Relaxed structures: Fm-3m NaCl(100) on P63/mmc InGaO3(0001)

6 cells of NaCl(100) on 10 of InGaO3(0001), with [03-1] along [4-510]; the film is strained by +3.6% and −0.3% in the plane and −0.4% along its normal. The learned potential PET-MAD placed the film on the substrate, for up to three pairs of terminations. DFT then relaxed up to 6 Å on each side of the interface, with the rest of the substrate held and the rest of the film rigid, and the same atoms of each slab alone.

The interface (42 Cl, 30 Ga, 30 In, 42 Na and 90 O atoms), relaxed in r2SCAN+rVV10:
234
Lattice="-1.6608 -8.6296 0 9.9645 -5.753 0 0 0 51.2" pbc="T T F"
O 1.264 -8.862 6.614
O 7.907 -8.862 6.614
O -0.396 -5.986 6.614
O 6.247 -5.986 6.614
O 4.586 -3.109 6.614
Ga 2.034 -10.335 7.315
Ga 8.677 -10.335 7.315
Ga 0.373 -7.459 7.315
Ga 7.016 -7.459 7.315
Ga 5.355 -4.582 7.315
O 1.704 -10.522 9.096
O 8.347 -10.522 9.096
O 0.043 -7.645 9.096
O 6.686 -7.645 9.096
O 5.026 -4.769 9.096
O 4.94 -10.571 9.179
O 3.28 -7.694 9.179
O 1.619 -4.818 9.179
O 8.262 -4.818 9.179
O -0.042 -1.941 9.179
In 6.601 -11.53 10.134
In 4.94 -8.653 10.134
In 3.279 -5.777 10.134
In 9.922 -5.777 10.134
In 1.618 -2.9 10.134
In 3.352 -11.488 10.291
In 1.691 -8.611 10.291
In 8.334 -8.611 10.291
In 0.03 -5.734 10.291
In 6.673 -5.734 10.291
O 8.314 -12.458 11.221
O 0.01 -9.581 11.221
O 6.653 -9.581 11.221
O 4.992 -6.705 11.221
O 3.332 -3.828 11.221
O 3.31 -9.593 11.298
O 1.65 -6.716 11.298
O 8.293 -6.716 11.298
O -0.011 -3.84 11.298
O 6.632 -3.84 11.298
Ga 8.304 -12.465 13.215
O 6.643 -11.506 13.215
Ga 3.321 -9.588 13.215
Ga 6.643 -9.588 13.215
O 1.661 -8.63 13.215
O 4.982 -8.63 13.215
O 8.304 -8.629 13.215
Ga 1.661 -6.712 13.215
Ga 4.982 -6.712 13.215
Ga 8.304 -6.712 13.215
O 0 -5.753 13.215
O 3.321 -5.753 13.215
O 6.643 -5.753 13.215
Ga 0 -3.835 13.215
Ga 3.322 -3.835 13.215
Ga 6.643 -3.835 13.215
O 1.661 -2.876 13.215
O 4.982 -2.877 13.215
Ga 1.661 -0.959 13.215
O 0 0 13.215
O 8.304 -12.465 15.171
O 3.321 -9.588 15.171
O 6.643 -9.588 15.171
O 1.661 -6.712 15.171
O 4.982 -6.712 15.171
O 8.304 -6.712 15.171
O 0 -3.835 15.171
O 3.322 -3.835 15.171
O 6.643 -3.835 15.171
O 1.661 -0.959 15.171
In 6.643 -11.506 16.222
In 1.661 -8.63 16.222
In 4.982 -8.63 16.222
In 8.304 -8.629 16.222
In 0 -5.753 16.222
In 3.321 -5.753 16.222
In 6.643 -5.753 16.222
In 1.661 -2.876 16.222
In 4.982 -2.877 16.222
In 0 0 16.222
O 4.982 -10.547 17.274
O 8.304 -10.547 17.274
O 0 -7.671 17.274
O 3.321 -7.671 17.274
O 6.643 -7.671 17.274
O 1.661 -4.794 17.274
O 4.982 -4.794 17.274
O 8.304 -4.794 17.274
O 0 -1.918 17.274
O 3.322 -1.918 17.274
O 6.643 -11.506 19.229
Ga 4.982 -10.547 19.229
Ga 8.304 -10.547 19.229
O 1.661 -8.63 19.229
O 4.982 -8.63 19.229
O 8.304 -8.629 19.229
Ga 0 -7.671 19.229
Ga 3.321 -7.671 19.229
Ga 6.643 -7.671 19.229
O 0 -5.753 19.229
O 3.321 -5.753 19.229
O 6.643 -5.753 19.229
Ga 1.661 -4.794 19.229
Ga 4.982 -4.794 19.229
Ga 8.304 -4.794 19.229
O 1.661 -2.876 19.229
O 4.982 -2.877 19.229
Ga 0 -1.918 19.229
Ga 3.322 -1.918 19.229
O 0 0 19.229
O 4.895 -10.579 21.146
O 3.315 -7.65 21.113
O 8.318 -10.552 21.162
O -0.057 -7.696 21.175
O 6.676 -7.677 21.166
O 1.736 -4.761 21.156
O 8.223 -4.789 21.18
O 0.021 -1.923 21.167
O 5.051 -4.76 21.342
O 3.346 -1.94 21.29
In 6.64 -11.498 22.034
In 4.982 -8.636 22.013
In 1.627 -8.576 22.239
In 3.314 -5.779 22.236
In 9.915 -5.8 22.173
In 0.036 -5.727 22.239
In 6.632 -5.835 22.32
In 1.635 -2.915 22.272
In 3.315 -11.433 22.443
In 8.339 -8.624 22.367
O 8.272 -12.524 23.249
O 6.586 -9.626 23.188
O 1.643 -6.695 23.197
O 0.008 -3.861 23.238
O 4.912 -6.88 23.336
O 8.287 -6.659 23.271
O 3.327 -9.25 23.366
O 1.64 -0.998 23.372
O 3.348 -3.922 23.496
O 5.066 -11.929 23.574
Ga 5.793 -10.487 24.668
Ga 3.93 -7.825 24.733
Ga 8.032 -12.737 25.043
Ga 2.837 -4.443 25.243
Ga 1.489 -1.238 25.206
O 3.204 -6.263 25.509
O 7.137 -11.314 25.625
O 4.872 -9.206 25.567
O 1.662 -3.032 25.636
O -1.33 -8.499 25.765
Cl 1.626 -9.089 26.421
Na 3.835 -10.419 27.444
Cl 3.858 -4.114 27.447
Na 7.329 -10.021 27.625
Na 2.443 -6.734 27.664
Cl -0.159 -5.745 27.81
Na 0.946 -3.295 27.786
Cl 8.621 -7.57 27.95
Na 8.167 -13.749 27.989
Na 6.268 -6.013 27.95
Cl 5.792 -12.287 28.129
Cl 4.712 -8.059 28.266
Cl 2.247 -6.872 30.649
Na -0.208 -5.518 30.633
Cl 1.256 -3.091 30.562
Cl 3.348 -10.732 30.669
Cl 7.314 -9.863 30.701
Cl -1.514 -7.983 30.698
Na 8.628 -7.463 30.684
Na 3.726 -4.521 30.682
Na 5.851 -12.174 30.764
Na 0.974 -9.316 30.781
Na 4.818 -8.381 30.807
Cl 6.177 -5.94 30.778
Na 8.393 -13.646 33.479
Cl 5.902 -12.208 33.479
Na 3.41 -10.769 33.479
Na 7.286 -9.81 33.479
Cl 0.919 -9.331 33.479
Cl 4.794 -8.372 33.479
Cl 8.669 -7.413 33.479
Na 2.303 -6.934 33.479
Na 6.178 -5.975 33.479
Cl -0.188 -5.496 33.479
Cl 3.687 -4.537 33.479
Na 1.196 -3.099 33.479
Cl 8.393 -13.646 36.244
Na 5.902 -12.208 36.244
Cl 3.41 -10.769 36.244
Cl 7.286 -9.81 36.244
Na 0.919 -9.331 36.244
Na 4.794 -8.372 36.244
Na 8.669 -7.413 36.244
Cl 2.303 -6.934 36.244
Cl 6.178 -5.975 36.244
Na -0.188 -5.496 36.244
Na 3.687 -4.537 36.244
Cl 1.196 -3.099 36.244
Na 8.393 -13.646 39.008
Cl 5.902 -12.208 39.008
Na 3.41 -10.769 39.008
Na 7.286 -9.81 39.008
Cl 0.919 -9.331 39.008
Cl 4.794 -8.372 39.008
Cl 8.669 -7.413 39.008
Na 2.303 -6.934 39.008
Na 6.178 -5.975 39.008
Cl -0.188 -5.496 39.008
Cl 3.687 -4.537 39.008
Na 1.196 -3.099 39.008
Cl 8.394 -13.646 41.763
Na 5.914 -12.204 41.792
Cl 3.411 -10.769 41.763
Cl 7.286 -9.81 41.763
Na 0.932 -9.328 41.792
Na 4.807 -8.369 41.792
Na 8.682 -7.41 41.792
Cl 2.304 -6.934 41.763
Cl 6.179 -5.975 41.763
Na -0.175 -5.492 41.792
Na 3.7 -4.533 41.792
Cl 1.197 -3.098 41.763
Na 8.398 -13.648 44.486
Na 3.416 -10.771 44.486
Na 7.291 -9.813 44.486
Na 2.308 -6.936 44.486
Na 6.184 -5.977 44.486
Na 1.201 -3.101 44.486
Cl 5.905 -12.211 44.59
Cl 0.923 -9.334 44.59
Cl 4.798 -8.376 44.59
Cl 8.673 -7.417 44.59
Cl -0.184 -5.499 44.59
Cl 3.691 -4.54 44.59

The strained slab of Fm-3m NaCl(100) alone (42 Cl and 42 Na atoms), relaxed in r2SCAN+rVV10:
84
Lattice="-1.6608 -8.6296 0 9.9645 -5.753 0 0 0 30.24" pbc="T T F"
Cl 5.9 -12.211 6.781
Cl 0.915 -9.335 6.778
Cl 4.788 -8.375 6.778
Cl 8.668 -7.418 6.781
Cl -0.187 -5.502 6.781
Cl 3.686 -4.537 6.774
Na 8.398 -13.653 6.881
Na 3.415 -10.772 6.886
Na 7.286 -9.815 6.881
Na 2.298 -6.927 6.883
Na 6.184 -5.979 6.882
Na 1.191 -3.098 6.882
Cl 8.386 -13.647 9.6
Na 5.898 -12.21 9.566
Cl 3.403 -10.769 9.6
Cl 7.278 -9.81 9.601
Na 0.915 -9.335 9.563
Na 4.792 -8.373 9.565
Na 8.667 -7.414 9.568
Cl 2.298 -6.935 9.602
Cl 6.17 -5.976 9.6
Na -0.19 -5.499 9.569
Na 3.684 -4.539 9.566
Cl 1.189 -3.097 9.599
Na 8.384 -13.642 12.355
Cl 5.893 -12.204 12.355
Na 3.402 -10.766 12.355
Na 7.277 -9.807 12.355
Cl 0.911 -9.328 12.355
Cl 4.786 -8.369 12.355
Cl 8.661 -7.41 12.355
Na 2.295 -6.931 12.355
Na 6.17 -5.972 12.355
Cl -0.197 -5.492 12.355
Cl 3.679 -4.534 12.355
Na 1.187 -3.095 12.355
Cl 8.384 -13.642 15.12
Na 5.893 -12.204 15.12
Cl 3.402 -10.766 15.12
Cl 7.277 -9.807 15.12
Na 0.911 -9.328 15.12
Na 4.786 -8.369 15.12
Na 8.661 -7.41 15.12
Cl 2.295 -6.931 15.12
Cl 6.17 -5.972 15.12
Na -0.197 -5.492 15.12
Na 3.679 -4.534 15.12
Cl 1.187 -3.095 15.12
Na 8.384 -13.642 17.885
Cl 5.893 -12.204 17.885
Na 3.402 -10.766 17.885
Na 7.277 -9.807 17.885
Cl 0.911 -9.328 17.885
Cl 4.786 -8.369 17.885
Cl 8.661 -7.41 17.885
Na 2.295 -6.931 17.885
Na 6.17 -5.972 17.885
Cl -0.197 -5.492 17.885
Cl 3.679 -4.534 17.885
Na 1.187 -3.095 17.885
Cl 8.385 -13.642 20.639
Cl 3.403 -10.766 20.639
Cl 7.278 -9.807 20.639
Cl 2.296 -6.93 20.639
Cl 6.171 -5.972 20.639
Cl 1.188 -3.095 20.639
Na 5.906 -12.201 20.668
Na 0.923 -9.324 20.668
Na 4.799 -8.365 20.668
Na 8.674 -7.406 20.668
Na -0.184 -5.489 20.668
Na 3.691 -4.53 20.668
Na 8.389 -13.645 23.362
Na 3.407 -10.768 23.362
Na 7.282 -9.809 23.362
Na 2.3 -6.933 23.362
Na 6.175 -5.974 23.362
Na 1.193 -3.098 23.362
Cl 5.896 -12.208 23.466
Cl 0.914 -9.331 23.466
Cl 4.789 -8.372 23.466
Cl 8.665 -7.413 23.466
Cl -0.193 -5.496 23.466
Cl 3.682 -4.537 23.466
